Relaxed point defects in ZnSiIr2 (Fm-3m)

Each is one defect in a periodic cell, named by the atoms that it adds and removes. Nearby atoms may have rearranged, and its site needn't be the most stable one. Unless it was free, the lattice is the bulk crystal's, which may come from another functional.

One interstitial H atom (HIr16Si8Zn8), relaxed in r2SCAN with the lattice free:
33
Lattice="-6.3499 0.1032 5.7866 0 5.8898 5.8899 -0.0001 5.6834 -5.6833" pbc="T T T"
Zn -3.08 5.738 -2.798
Ir -1.544 4.279 -1.353
Ir -1.501 7.204 -1.333
Si -3.179 5.786 0.085
Zn -3.08 8.669 0.133
Ir -1.544 1.501 1.425
Ir -4.835 4.362 1.509
Ir -1.811 4.362 1.509
Ir -4.801 7.287 1.529
Ir -1.544 7.224 1.592
Ir -1.509 10.149 1.612
Si -3.179 2.939 2.933
Si -6.347 5.839 2.986
Zn -3.264 5.842 2.988
Si -3.166 8.725 3.036
Ir -4.531 1.521 4.351
Ir -4.801 4.382 4.434
Ir -1.544 4.446 4.371
Ir -4.844 7.307 4.454
Ir -1.814 7.307 4.454
Ir -4.801 10.232 4.474
Zn -6.347 5.831 5.93
Si -3.166 5.889 5.872
Si -6.347 8.775 5.922
Zn -3.264 8.773 5.919
Si -6.347 3.188 6.018
Ir -4.533 4.465 7.296
Ir -4.801 7.327 7.379
Si -6.347 5.743 8.573
Zn -6.347 3.1 8.661
Zn -6.347 8.773 8.878
H -6.347 7.41 10.241
Zn -6.347 6.048 11.603
